Relaxed point defects in Ba2HfPdO6 (Fm-3m)

Each is one defect in a periodic cell, named by the atoms that it adds and removes. Nearby atoms may have rearranged, and its site needn't be the most stable one. Unless it was free, the lattice is the bulk crystal's, which may come from another functional.

One O vacancy (Ba12Hf6O35Pd6), relaxed in r2SCAN:
59
Lattice="8.1677 -4.0839 4.0839 -4.0839 4.0839 8.1677 -16.3355 4.0839 20.4194" pbc="T T T"
O 0.108 0.003 2.03
O 4.086 -2.06 4.089
Pd 0.019 0.001 4.073
O -0.014 -0.009 6.082
Ba -2.038 1.989 6.071
O -2.073 -0.053 8.142
O 4.084 -2.013 8.166
Hf -0.021 0.009 8.159
O 2.061 0.031 8.194
O -3.976 2.054 8.165
Ba 2.022 -2.058 10.179
O 0.002 -0.005 10.228
Ba -2.028 2.007 10.245
Ba -6.155 1.964 10.287
Hf -4.05 0.002 12.25
O -1.956 0.003 12.249
Pd -0.004 0.004 12.248
O 2.021 0.002 12.25
Hf 3.926 0.002 12.249
O -8.294 2.034 12.248
O -4.025 2.083 12.243
O -6.1 4.052 12.214
Ba -6.137 1.995 14.249
O -4.032 -0.002 14.325
O 0.003 0.007 14.261
Ba -2.04 2.063 14.306
O -8.17 4.094 14.313
Pd -4.072 -0.006 16.332
Hf -0.015 -0.017 16.326
O -2.074 0.051 16.349
O -4.095 1.999 16.328
O -8.182 2.085 16.344
Pd -8.148 4.095 16.334
O -10.184 4.121 16.367
O -4.083 0.001 18.348
O -8.109 4.092 18.337
Ba -6.124 2.03 18.357
Ba -10.221 2.086 18.424
O -12.378 4.087 18.385
O -6.158 -0.014 20.368
Hf -4.099 0.009 20.436
O -8.116 2.011 20.421
O -4.081 2.075 20.413
Pd -12.469 4.084 20.419
O -10.07 4.09 20.414
Ba -10.248 2.125 22.379
Ba -6.121 2.081 22.422
O -12.376 4.09 22.459
Ba -14.29 6.181 22.515
O -8.065 2.03 24.504
Hf -12.273 4.093 24.494
O -10.191 4.057 24.473
O -16.338 6.106 24.493
O -14.325 4.11 24.556
Ba -10.23 2.072 26.561
O -12.263 4.092 26.588
Pd -12.239 4.087 28.593
O -16.46 6.128 28.581
O -12.149 4.083 30.641
